Relaxed structures from a DFT study of Cu at the Σ13 (431)[-111] symmetric tilt grain boundary in bcc Mo

They can include metastable forms and reference structures, such as a clean host or a free molecule. Learned potentials proposed many of the starting structures, and made any amorphous part.

A periodic cell (CuMo159), relaxed in r2SCAN with the first 24 atoms held:
160
Lattice="10.9146 0 0 -4.5478 9.2756 0 0 0 25.2111" pbc="T T T"
Mo 1.447 1.663 0.618
Mo 4.175 1.663 0.618
Mo 6.904 1.663 0.618
Mo 9.633 1.663 0.618
Mo -2.049 4.208 0.898
Mo 0.68 4.208 0.898
Mo 3.409 4.208 0.898
Mo 6.138 4.208 0.898
Mo -2.865 6.838 1.715
Mo -0.137 6.838 1.715
Mo 2.592 6.838 1.715
Mo 5.321 6.838 1.715
Mo -0.591 2.2 23.496
Mo 2.138 2.2 23.496
Mo 4.866 2.2 23.496
Mo 7.595 2.2 23.496
Mo -4.323 8.845 24.313
Mo -1.594 8.845 24.313
Mo 1.135 8.845 24.313
Mo 3.864 8.845 24.313
Mo -0.827 6.301 24.593
Mo 1.902 6.301 24.593
Mo 4.63 6.301 24.593
Mo 7.359 6.301 24.593
Mo -3.897 9.245 2.333
Mo -1.17 9.246 2.336
Mo 1.558 9.246 2.336
Mo 4.288 9.246 2.337
Mo -0.272 2.519 2.947
Mo 2.458 2.52 2.949
Mo 5.185 2.521 2.948
Mo 7.914 2.52 2.946
Mo -1.129 4.977 3.461
Mo 1.6 4.978 3.462
Mo 4.327 4.978 3.462
Mo 7.057 4.977 3.462
Mo -2.061 7.482 4.167
Mo 0.666 7.482 4.166
Mo 3.395 7.481 4.164
Mo 6.126 7.48 4.163
Mo 1.571 0.712 4.783
Mo 4.299 0.712 4.785
Mo 7.023 0.714 4.785
Mo 9.756 0.71 4.779
Mo 0.65 3.216 5.388
Mo 3.376 3.213 5.389
Mo 6.101 3.213 5.388
Mo 8.832 3.213 5.387
Mo -0.235 5.702 5.979
Mo 2.494 5.702 5.984
Mo 5.221 5.701 5.982
Mo 7.951 5.701 5.978
Mo -3.895 8.212 6.646
Mo -1.171 8.215 6.647
Mo 1.557 8.213 6.647
Mo 4.29 8.215 6.642
Mo -0.233 1.422 7.23
Mo 2.495 1.429 7.249
Mo 7.948 1.425 7.24
Mo 5.208 1.432 7.263
Mo -1.158 3.925 7.839
Mo 1.574 3.929 7.849
Mo 7.023 3.929 7.848
Mo 4.296 3.93 7.854
Mo -2.063 6.425 8.463
Mo 0.657 6.433 8.457
Mo 3.384 6.435 8.459
Mo 6.11 6.428 8.457
Mo 5.186 8.933 9.15
Mo -3.002 8.934 9.157
Mo -0.271 8.94 9.169
Mo 2.456 8.938 9.157
Mo 0.664 2.116 9.672
Mo 3.359 2.14 9.744
Mo 6.135 2.124 9.686
Mo 8.867 2.112 9.664
Mo -0.207 4.643 10.295
Mo 2.499 4.684 10.307
Mo 5.206 4.667 10.309
Mo 7.953 4.667 10.285
Mo -1.247 7.07 10.89
Mo 1.482 7.063 10.904
Mo 4.22 7.091 10.899
Mo 6.93 7.077 10.894
Mo 2.478 0.383 11.737
Mo 5.2 0.418 11.71
Mo 7.923 0.422 11.706
Mo -0.222 0.457 11.715
Cu 1.697 2.933 11.942
Mo -1.031 2.974 11.974
Mo 4.423 2.977 12.014
Mo 7.169 2.963 11.996
Mo -3.259 7.603 13.22
Mo -0.53 7.591 13.211
Mo 2.197 7.623 13.221
Mo 4.931 7.624 13.222
Mo 3.021 5.106 13.303
Mo 0.29 5.008 13.406
Mo 5.722 5.079 13.502
Mo 8.43 5.057 13.501
Mo 1.064 2.429 14.285
Mo 3.77 2.423 14.323
Mo 6.502 2.429 14.316
Mo 9.264 2.433 14.31
Mo 2.074 0.031 14.921
Mo 4.804 0.011 14.926
Mo 7.54 0.029 14.937
Mo 10.272 0.025 14.937
Mo -1.537 6.734 15.525
Mo 1.191 6.723 15.514
Mo 3.907 6.74 15.534
Mo 6.639 6.754 15.545
Mo -0.686 4.279 16.042
Mo 2.032 4.273 16.023
Mo 4.757 4.295 16.036
Mo 7.498 4.288 16.053
Mo 0.242 1.783 16.757
Mo 2.967 1.785 16.754
Mo 5.689 1.786 16.754
Mo 8.424 1.786 16.753
Mo -3.392 8.555 17.373
Mo -0.665 8.553 17.363
Mo 2.062 8.555 17.368
Mo 4.79 8.56 17.375
Mo 0.258 6.048 17.963
Mo 2.979 6.05 17.965
Mo -2.472 6.053 17.971
Mo 5.708 6.054 17.969
Mo -1.594 3.567 18.562
Mo 1.134 3.567 18.559
Mo 3.86 3.567 18.561
Mo 6.587 3.567 18.561
Mo 2.066 1.055 19.236
Mo 4.793 1.053 19.236
Mo 7.521 1.056 19.237
Mo 10.25 1.057 19.234
Mo -1.601 7.842 19.826
Mo 1.124 7.844 19.824
Mo 3.853 7.843 19.825
Mo 6.581 7.843 19.826
Mo -0.682 5.34 20.426
Mo 2.046 5.341 20.427
Mo 4.773 5.342 20.429
Mo 7.503 5.342 20.427
Mo 0.23 2.839 21.047
Mo 2.958 2.841 21.044
Mo 5.687 2.84 21.046
Mo 8.415 2.84 21.047
Mo 1.161 0.336 21.75
Mo 3.889 0.336 21.752
Mo 6.617 0.336 21.751
Mo 9.346 0.337 21.751
Mo -2.533 7.153 22.262
Mo 0.196 7.153 22.263
Mo 2.924 7.155 22.263
Mo 5.653 7.154 22.263
Mo -1.615 4.606 22.877
Mo 1.115 4.605 22.877
Mo 3.843 4.605 22.877
Mo 6.571 4.605 22.878

A periodic cell (CuMo160), relaxed in r2SCAN with the first 24 atoms held:
161
Lattice="10.9146 0 0 -4.5478 9.2756 0 0 0 25.2111" pbc="T T T"
Mo 1.447 1.663 0.618
Mo 4.175 1.663 0.618
Mo 6.904 1.663 0.618
Mo 9.633 1.663 0.618
Mo -2.049 4.208 0.898
Mo 0.68 4.208 0.898
Mo 3.409 4.208 0.898
Mo 6.138 4.208 0.898
Mo -2.865 6.838 1.715
Mo -0.137 6.838 1.715
Mo 2.592 6.838 1.715
Mo 5.321 6.838 1.715
Mo -0.591 2.2 23.496
Mo 2.138 2.2 23.496
Mo 4.866 2.2 23.496
Mo 7.595 2.2 23.496
Mo -4.323 8.845 24.313
Mo -1.594 8.845 24.313
Mo 1.135 8.845 24.313
Mo 3.864 8.845 24.313
Mo -0.827 6.301 24.593
Mo 1.902 6.301 24.593
Mo 4.63 6.301 24.593
Mo 7.359 6.301 24.593
Mo -3.898 9.233 2.315
Mo -1.168 9.233 2.315
Mo 1.56 9.233 2.317
Mo 4.287 9.234 2.317
Mo -0.279 2.503 2.931
Mo 2.45 2.502 2.932
Mo 5.18 2.501 2.932
Mo 7.908 2.503 2.932
Mo -1.137 4.958 3.442
Mo 1.591 4.957 3.442
Mo 4.319 4.956 3.442
Mo 7.047 4.957 3.442
Mo -2.066 7.453 4.14
Mo 0.665 7.453 4.142
Mo 3.391 7.453 4.146
Mo 6.117 7.453 4.143
Mo 1.56 0.682 4.747
Mo 9.743 0.681 4.748
Mo 4.292 0.679 4.751
Mo 7.019 0.68 4.755
Mo 0.632 3.182 5.355
Mo 3.364 3.181 5.356
Mo 6.091 3.18 5.359
Mo 8.817 3.182 5.356
Mo 7.934 5.654 5.947
Mo -0.246 5.659 5.951
Mo 2.479 5.659 5.953
Mo 5.203 5.654 5.952
Mo -3.923 8.156 6.588
Mo -1.177 8.156 6.593
Mo 1.554 8.16 6.601
Mo 4.271 8.161 6.609
Mo -0.262 1.382 7.19
Mo 2.475 1.375 7.182
Mo 5.212 1.373 7.197
Mo 7.936 1.375 7.204
Mo -1.185 3.879 7.808
Mo 1.552 3.878 7.811
Mo 4.274 3.873 7.818
Mo 7.001 3.873 7.817
Mo -2.094 6.351 8.419
Mo 0.648 6.363 8.431
Mo 3.368 6.366 8.438
Mo 6.085 6.356 8.43
Mo -3.06 8.827 8.993
Mo -0.26 8.85 9.054
Mo 2.452 8.867 9.101
Mo 5.152 8.862 9.109
Mo 0.636 2.084 9.595
Mo 3.39 2.058 9.604
Mo 6.119 2.057 9.637
Mo 8.845 2.07 9.637
Mo -0.24 4.598 10.278
Mo 2.473 4.586 10.306
Mo 5.192 4.588 10.289
Mo 7.93 4.592 10.283
Mo -1.261 6.98 10.864
Mo 1.47 7.01 10.882
Mo 4.185 7.007 10.9
Mo 6.892 6.962 10.903
Mo 2.3 0.159 11.223
Mo 5.224 0.327 11.552
Mo 10.589 0.336 11.588
Mo 7.898 0.362 11.639
Mo -1.006 2.902 11.989
Mo 1.709 2.857 11.985
Mo 4.453 2.885 12.009
Mo 7.153 2.909 12.001
Cu 3.203 0.895 13.191
Mo -3.242 7.707 13.213
Mo -0.536 7.672 13.204
Mo 2.187 7.655 13.221
Mo 4.935 7.658 13.22
Mo -2.471 5.136 13.44
Mo 5.74 5.148 13.434
Mo 0.264 5.089 13.465
Mo 2.984 5.12 13.472
Mo 1.068 2.494 14.378
Mo 6.537 2.524 14.379
Mo 9.259 2.49 14.352
Mo 3.884 2.715 14.516
Mo 4.864 0.083 15.014
Mo 7.548 0.08 14.952
Mo 10.276 0.073 14.971
Mo 2.046 0.047 15.138
Mo -1.536 6.799 15.548
Mo 1.182 6.801 15.543
Mo 3.916 6.811 15.55
Mo 6.648 6.798 15.544
Mo -0.689 4.351 16.067
Mo 2.017 4.369 16.1
Mo 4.797 4.396 16.143
Mo 7.509 4.355 16.071
Mo 5.723 1.846 16.826
Mo 8.437 1.84 16.793
Mo 0.233 1.853 16.811
Mo 2.976 1.853 16.846
Mo -3.4 8.595 17.437
Mo -0.635 8.6 17.42
Mo 2.081 8.605 17.408
Mo 4.796 8.607 17.398
Mo -2.466 6.102 17.997
Mo 0.256 6.11 17.999
Mo 2.98 6.113 18
Mo 5.718 6.107 18.002
Mo -1.593 3.618 18.593
Mo 1.13 3.62 18.599
Mo 3.866 3.623 18.612
Mo 6.605 3.615 18.603
Mo 2.072 1.095 19.27
Mo 4.807 1.093 19.272
Mo 7.534 1.092 19.269
Mo 10.252 1.096 19.267
Mo -1.596 7.875 19.858
Mo 1.133 7.877 19.859
Mo 3.86 7.879 19.855
Mo 6.586 7.879 19.855
Mo -0.68 5.373 20.453
Mo 2.046 5.375 20.454
Mo 4.777 5.374 20.456
Mo 7.507 5.373 20.455
Mo 0.231 2.865 21.066
Mo 2.96 2.865 21.072
Mo 5.692 2.866 21.07
Mo 8.419 2.865 21.069
Mo 1.161 0.354 21.768
Mo 3.891 0.353 21.767
Mo 6.62 0.353 21.767
Mo 9.348 0.353 21.767
Mo -2.531 7.169 22.28
Mo 0.198 7.169 22.281
Mo 2.927 7.168 22.28
Mo 5.655 7.169 22.281
Mo -1.614 4.612 22.893
Mo 1.113 4.612 22.892
Mo 3.842 4.612 22.892
Mo 6.572 4.613 22.893

A periodic cell (CuMo159), relaxed in r2SCAN with the first 24 atoms held:
160
Lattice="10.9146 0 0 -4.5478 9.2756 0 0 0 25.2111" pbc="T T T"
Mo 1.447 1.663 0.618
Mo 4.175 1.663 0.618
Mo 6.904 1.663 0.618
Mo 9.633 1.663 0.618
Mo -2.049 4.208 0.898
Mo 0.68 4.208 0.898
Mo 3.409 4.208 0.898
Mo 6.138 4.208 0.898
Mo -2.865 6.838 1.715
Mo -0.137 6.838 1.715
Mo 2.592 6.838 1.715
Mo 5.321 6.838 1.715
Mo -0.591 2.2 23.496
Mo 2.138 2.2 23.496
Mo 4.866 2.2 23.496
Mo 7.595 2.2 23.496
Mo -4.323 8.845 24.313
Mo -1.594 8.845 24.313
Mo 1.135 8.845 24.313
Mo 3.864 8.845 24.313
Mo -0.827 6.301 24.593
Mo 1.902 6.301 24.593
Mo 4.63 6.301 24.593
Mo 7.359 6.301 24.593
Mo -3.891 9.25 2.335
Mo -1.163 9.25 2.334
Mo 1.566 9.25 2.334
Mo 4.294 9.251 2.334
Mo -0.26 2.528 2.944
Mo 2.469 2.529 2.947
Mo 5.197 2.529 2.947
Mo 7.924 2.529 2.945
Mo -1.117 4.986 3.459
Mo 1.612 4.989 3.463
Mo 4.341 4.987 3.461
Mo 7.067 4.988 3.461
Mo -2.048 7.495 4.166
Mo 0.68 7.494 4.165
Mo 3.409 7.494 4.163
Mo 6.136 7.493 4.163
Mo 1.588 0.728 4.782
Mo 4.317 0.727 4.784
Mo 7.046 0.728 4.784
Mo 9.775 0.731 4.783
Mo 0.672 3.232 5.389
Mo 3.396 3.232 5.388
Mo 6.124 3.232 5.387
Mo 8.857 3.237 5.38
Mo -0.213 5.721 5.968
Mo 2.52 5.719 5.971
Mo 5.238 5.723 5.985
Mo 7.974 5.723 5.973
Mo -3.873 8.239 6.643
Mo -1.149 8.241 6.641
Mo 1.587 8.241 6.639
Mo 4.316 8.237 6.638
Mo 5.249 1.449 7.246
Mo -0.203 1.457 7.24
Mo 7.982 1.454 7.24
Mo 2.534 1.448 7.256
Mo -1.124 3.956 7.845
Mo 7.065 3.952 7.838
Mo 1.613 3.961 7.86
Mo 4.327 3.956 7.857
Mo 0.67 6.447 8.403
Mo -2.042 6.465 8.448
Mo 3.393 6.485 8.463
Mo 6.14 6.465 8.45
Mo -0.205 8.938 9.186
Mo -2.971 8.975 9.156
Mo 2.52 9.001 9.159
Mo 5.229 8.985 9.155
Mo 3.461 2.133 9.69
Mo 6.192 2.141 9.675
Mo 0.738 2.168 9.684
Mo 8.935 2.171 9.681
Mo 5.262 4.698 10.274
Mo 7.991 4.704 10.274
Mo -0.163 4.763 10.308
Mo 2.551 4.763 10.334
Cu 1.388 7.226 10.735
Mo -1.284 7.115 10.866
Mo 4.19 7.106 10.875
Mo 6.936 7.116 10.88
Mo 2.521 0.447 11.746
Mo -0.199 0.46 11.739
Mo 7.978 0.463 11.736
Mo 5.281 0.448 11.831
Mo -0.984 3.008 11.989
Mo 1.75 3.018 11.991
Mo 4.47 2.99 11.994
Mo 7.197 3.004 11.984
Mo 2.142 7.43 13.148
Mo -0.574 7.526 13.21
Mo 4.864 7.548 13.202
Mo -3.301 7.564 13.216
Mo 5.662 5.017 13.544
Mo 8.373 5.017 13.535
Mo 0.178 4.984 13.578
Mo 2.937 4.984 13.575
Mo 1.026 2.379 14.309
Mo 3.758 2.384 14.312
Mo 6.48 2.378 14.296
Mo 9.203 2.372 14.299
Mo 0.212 9.244 14.895
Mo 2.915 9.215 14.852
Mo -2.505 9.255 14.918
Mo 5.664 9.254 14.907
Mo 1.151 6.712 15.524
Mo 3.866 6.717 15.543
Mo 6.593 6.718 15.549
Mo -1.59 6.719 15.551
Mo -0.724 4.248 16.064
Mo 2.008 4.246 16.083
Mo 4.744 4.249 16.071
Mo 7.465 4.251 16.062
Mo 5.667 1.741 16.747
Mo 8.383 1.747 16.745
Mo 0.2 1.747 16.753
Mo 2.934 1.747 16.757
Mo -3.434 8.532 17.372
Mo -0.699 8.525 17.37
Mo 2.025 8.526 17.356
Mo 4.747 8.534 17.36
Mo -2.505 6.025 17.977
Mo 0.222 6.027 17.978
Mo 2.951 6.029 17.977
Mo 5.681 6.029 17.979
Mo -1.624 3.537 18.57
Mo 1.105 3.54 18.573
Mo 3.839 3.539 18.573
Mo 6.565 3.539 18.571
Mo 2.042 1.033 19.238
Mo 4.771 1.032 19.236
Mo 7.498 1.033 19.234
Mo 10.225 1.034 19.237
Mo -1.626 7.827 19.829
Mo 1.104 7.828 19.828
Mo 3.831 7.829 19.827
Mo 6.558 7.828 19.827
Mo -0.701 5.327 20.433
Mo 2.028 5.327 20.433
Mo 4.755 5.326 20.433
Mo 7.484 5.327 20.433
Mo 0.217 2.826 21.048
Mo 2.946 2.825 21.048
Mo 5.675 2.825 21.049
Mo 8.403 2.826 21.047
Mo 1.146 0.326 21.754
Mo 3.876 0.326 21.754
Mo 6.603 0.326 21.753
Mo 9.332 0.326 21.753
Mo -2.544 7.145 22.264
Mo 0.184 7.145 22.264
Mo 2.913 7.145 22.264
Mo 5.642 7.145 22.265
Mo -1.621 4.6 22.88
Mo 1.108 4.6 22.88
Mo 3.838 4.6 22.879
Mo 6.566 4.6 22.878

A periodic cell (CuMo159), relaxed in r2SCAN with the first 24 atoms held:
160
Lattice="10.9146 0 0 -4.5478 9.2756 0 0 0 25.2111" pbc="T T T"
Mo 1.447 1.663 0.618
Mo 4.175 1.663 0.618
Mo 6.904 1.663 0.618
Mo 9.633 1.663 0.618
Mo -2.049 4.208 0.898
Mo 0.68 4.208 0.898
Mo 3.409 4.208 0.898
Mo 6.138 4.208 0.898
Mo -2.865 6.838 1.715
Mo -0.137 6.838 1.715
Mo 2.592 6.838 1.715
Mo 5.321 6.838 1.715
Mo -0.591 2.2 23.496
Mo 2.138 2.2 23.496
Mo 4.866 2.2 23.496
Mo 7.595 2.2 23.496
Mo -4.323 8.845 24.313
Mo -1.594 8.845 24.313
Mo 1.135 8.845 24.313
Mo 3.864 8.845 24.313
Mo -0.827 6.301 24.593
Mo 1.902 6.301 24.593
Mo 4.63 6.301 24.593
Mo 7.359 6.301 24.593
Mo -3.89 9.244 2.331
Mo -1.163 9.245 2.333
Mo 1.567 9.244 2.333
Mo 4.293 9.246 2.332
Mo -0.262 2.518 2.942
Mo 2.466 2.52 2.948
Mo 5.197 2.52 2.945
Mo 7.922 2.521 2.946
Mo -1.116 4.976 3.459
Mo 1.611 4.98 3.462
Mo 4.34 4.978 3.458
Mo 7.069 4.979 3.459
Mo -2.048 7.483 4.165
Mo 0.678 7.483 4.165
Mo 3.409 7.483 4.165
Mo 6.136 7.483 4.162
Mo 1.59 0.712 4.785
Mo 4.317 0.712 4.781
Mo 7.044 0.712 4.783
Mo 9.775 0.716 4.778
Mo 0.669 3.218 5.383
Mo 3.397 3.215 5.379
Mo 6.117 3.216 5.392
Mo 8.856 3.216 5.38
Mo -0.214 5.707 5.975
Mo 2.515 5.704 5.967
Mo 5.245 5.701 5.973
Mo 7.974 5.705 5.971
Mo -3.876 8.216 6.643
Mo 1.579 8.218 6.646
Mo 4.312 8.219 6.638
Mo -1.139 8.212 6.654
Mo -0.212 1.423 7.237
Mo 2.523 1.424 7.237
Mo 5.248 1.428 7.245
Mo 7.977 1.421 7.24
Mo -1.134 3.927 7.832
Mo 1.589 3.926 7.827
Mo 7.067 3.927 7.828
Mo 4.299 3.939 7.862
Mo 6.145 6.436 8.446
Mo 3.421 6.454 8.429
Mo -2.041 6.44 8.453
Mo 0.71 6.409 8.462
Mo -2.98 8.947 9.159
Mo -0.242 8.939 9.169
Mo 2.476 8.928 9.177
Mo 5.213 8.938 9.166
Mo 0.73 2.145 9.656
Mo 3.439 2.125 9.679
Mo 6.177 2.124 9.671
Mo 8.904 2.119 9.668
Mo 5.304 4.674 10.239
Mo -0.19 4.681 10.274
Cu 2.64 4.724 10.251
Mo 7.996 4.678 10.274
Mo 1.448 7.036 10.905
Mo 4.186 7.011 10.887
Mo -1.25 7.097 10.89
Mo 6.945 7.082 10.895
Mo 7.95 0.423 11.718
Mo 10.684 0.443 11.727
Mo 5.231 0.468 11.744
Mo 2.483 0.481 11.754
Mo -0.997 2.99 11.978
Mo 1.716 3.021 11.969
Mo 4.429 3.031 11.962
Mo 7.188 2.991 11.982
Mo -3.294 7.606 13.225
Mo -0.571 7.605 13.223
Mo 2.152 7.597 13.204
Mo 4.892 7.607 13.214
Mo 0.191 5.064 13.52
Mo 2.932 5.055 13.521
Mo 5.665 5.073 13.503
Mo 8.383 5.057 13.511
Mo 1.038 2.42 14.266
Mo 3.758 2.431 14.3
Mo 6.474 2.431 14.299
Mo 9.216 2.43 14.309
Mo 2.046 0.026 14.932
Mo 4.776 0.025 14.928
Mo 7.501 0.023 14.922
Mo 10.23 0.026 14.927
Mo 3.873 6.748 15.535
Mo -1.579 6.752 15.549
Mo 1.147 6.751 15.545
Mo 6.604 6.753 15.545
Mo -0.716 4.282 16.055
Mo 2.008 4.29 16.052
Mo 4.739 4.289 16.055
Mo 7.465 4.291 16.053
Mo 2.934 1.79 16.748
Mo 0.209 1.787 16.763
Mo 5.668 1.786 16.756
Mo 8.392 1.786 16.754
Mo -3.424 8.562 17.378
Mo -0.694 8.562 17.376
Mo 2.036 8.56 17.372
Mo 4.761 8.562 17.375
Mo -2.499 6.057 17.977
Mo 0.23 6.057 17.979
Mo 2.957 6.056 17.977
Mo 5.684 6.058 17.976
Mo -1.619 3.57 18.569
Mo 1.113 3.569 18.569
Mo 3.839 3.569 18.567
Mo 6.569 3.57 18.569
Mo 2.048 1.058 19.24
Mo 4.774 1.06 19.236
Mo 7.503 1.059 19.239
Mo 10.232 1.06 19.235
Mo -1.62 7.848 19.832
Mo 1.108 7.848 19.831
Mo 3.837 7.849 19.831
Mo 6.564 7.847 19.83
Mo -0.698 5.344 20.432
Mo 2.031 5.344 20.432
Mo 4.759 5.344 20.432
Mo 7.488 5.345 20.432
Mo 0.218 2.841 21.047
Mo 2.948 2.842 21.048
Mo 5.676 2.842 21.048
Mo 8.406 2.841 21.047
Mo 1.148 0.338 21.752
Mo 3.878 0.337 21.756
Mo 6.606 0.338 21.754
Mo 9.335 0.337 21.755
Mo -2.542 7.155 22.266
Mo 0.187 7.154 22.265
Mo 2.915 7.154 22.266
Mo 5.645 7.154 22.265
Mo -1.62 4.606 22.88
Mo 1.108 4.606 22.879
Mo 3.837 4.607 22.879
Mo 6.566 4.606 22.879

A periodic cell (CuMo159), relaxed in r2SCAN with the first 24 atoms held:
160
Lattice="10.9146 0 0 -4.5478 9.2756 0 0 0 25.2111" pbc="T T T"
Mo 1.447 1.663 0.618
Mo 4.175 1.663 0.618
Mo 6.904 1.663 0.618
Mo 9.633 1.663 0.618
Mo -2.049 4.208 0.898
Mo 0.68 4.208 0.898
Mo 3.409 4.208 0.898
Mo 6.138 4.208 0.898
Mo -2.865 6.838 1.715
Mo -0.137 6.838 1.715
Mo 2.592 6.838 1.715
Mo 5.321 6.838 1.715
Mo -0.591 2.2 23.496
Mo 2.138 2.2 23.496
Mo 4.866 2.2 23.496
Mo 7.595 2.2 23.496
Mo -4.323 8.845 24.313
Mo -1.594 8.845 24.313
Mo 1.135 8.845 24.313
Mo 3.864 8.845 24.313
Mo -0.827 6.301 24.593
Mo 1.902 6.301 24.593
Mo 4.63 6.301 24.593
Mo 7.359 6.301 24.593
Mo -3.893 9.239 2.329
Mo -1.165 9.239 2.331
Mo 1.564 9.24 2.329
Mo 4.293 9.24 2.331
Mo -0.267 2.51 2.945
Mo 2.461 2.51 2.945
Mo 5.19 2.511 2.945
Mo 7.92 2.509 2.947
Mo -1.125 4.967 3.457
Mo 1.605 4.967 3.457
Mo 4.332 4.967 3.457
Mo 7.062 4.967 3.455
Mo -2.057 7.469 4.165
Mo 0.676 7.467 4.161
Mo 3.4 7.469 4.161
Mo 6.13 7.465 4.158
Mo 1.579 0.695 4.779
Mo 4.308 0.695 4.777
Mo 7.035 0.695 4.778
Mo 9.767 0.692 4.779
Mo 0.656 3.195 5.381
Mo 3.382 3.196 5.383
Mo 6.111 3.196 5.381
Mo 8.841 3.195 5.381
Mo -0.224 5.677 5.971
Mo 2.502 5.678 5.976
Mo 5.232 5.682 5.968
Mo 7.962 5.678 5.975
Mo -3.888 8.19 6.646
Mo -1.154 8.185 6.634
Mo 1.564 8.19 6.644
Mo 4.299 8.188 6.64
Mo -0.222 1.399 7.236
Mo 2.506 1.399 7.232
Mo 5.233 1.401 7.236
Mo 7.966 1.399 7.232
Mo -1.136 3.891 7.847
Mo 1.581 3.897 7.843
Mo 4.31 3.904 7.839
Mo 7.034 3.898 7.839
Mo -2.057 6.392 8.444
Mo 0.67 6.401 8.453
Mo 3.398 6.396 8.451
Mo 6.116 6.392 8.451
Mo -2.99 8.879 9.113
Mo 2.478 8.903 9.138
Mo -0.279 8.91 9.163
Mo 5.193 8.901 9.157
Mo 0.728 2.046 9.702
Mo 3.424 2.088 9.669
Mo 6.162 2.088 9.664
Mo 8.888 2.09 9.666
Mo -0.21 4.631 10.296
Mo 2.495 4.634 10.306
Mo 5.231 4.633 10.304
Mo 7.966 4.632 10.278
Mo -1.261 7.037 10.877
Mo 4.2 7.038 10.899
Mo 6.942 7.04 10.887
Mo 1.483 7.059 10.889
Cu 2.515 0.345 11.695
Mo 5.259 0.394 11.652
Mo 7.944 0.406 11.694
Mo 10.627 0.366 11.704
Mo -1.001 2.934 11.995
Mo 1.735 2.948 12.013
Mo 4.445 2.909 11.994
Mo 7.183 2.957 11.996
Mo -3.281 7.623 13.199
Mo 2.183 7.628 13.223
Mo 4.903 7.611 13.226
Mo -0.557 7.706 13.185
Mo -2.495 5.11 13.47
Mo 0.215 5.114 13.47
Mo 2.939 5.069 13.467
Mo 5.676 5.083 13.487
Mo 1.033 2.498 14.343
Mo 3.766 2.478 14.347
Mo 6.503 2.461 14.332
Mo 9.219 2.469 14.33
Mo 7.528 0.049 14.935
Mo 2.063 0.066 14.894
Mo 4.803 0.063 14.941
Mo 10.252 0.064 14.93
Mo -1.559 6.789 15.526
Mo 1.158 6.782 15.526
Mo 3.9 6.778 15.547
Mo 6.629 6.779 15.532
Mo -0.713 4.332 16.056
Mo 2.017 4.333 16.062
Mo 4.752 4.324 16.054
Mo 7.483 4.327 16.058
Mo 0.223 1.818 16.765
Mo 2.951 1.817 16.767
Mo 5.687 1.815 16.773
Mo 8.412 1.815 16.769
Mo -3.406 8.591 17.36
Mo -0.684 8.589 17.369
Mo 2.048 8.585 17.377
Mo 4.781 8.584 17.374
Mo -2.486 6.086 17.973
Mo 0.238 6.086 17.976
Mo 2.968 6.084 17.974
Mo 5.702 6.084 17.979
Mo -1.607 3.595 18.571
Mo 1.119 3.596 18.571
Mo 3.85 3.594 18.57
Mo 6.58 3.596 18.572
Mo 2.055 1.079 19.24
Mo 4.785 1.079 19.242
Mo 7.514 1.077 19.243
Mo 10.242 1.077 19.242
Mo -1.615 7.866 19.829
Mo 1.115 7.865 19.829
Mo 3.845 7.865 19.831
Mo 6.575 7.865 19.831
Mo -0.692 5.362 20.433
Mo 2.038 5.36 20.433
Mo 4.767 5.361 20.433
Mo 7.496 5.361 20.434
Mo 0.223 2.854 21.051
Mo 2.952 2.854 21.05
Mo 5.681 2.855 21.05
Mo 8.41 2.854 21.05
Mo 1.154 0.347 21.752
Mo 3.884 0.347 21.753
Mo 6.612 0.347 21.753
Mo 9.341 0.347 21.753
Mo -2.537 7.164 22.266
Mo 0.191 7.164 22.266
Mo 2.919 7.163 22.266
Mo 5.648 7.163 22.266
Mo -1.619 4.612 22.881
Mo 1.11 4.611 22.879
Mo 3.839 4.611 22.881
Mo 6.569 4.61 22.88
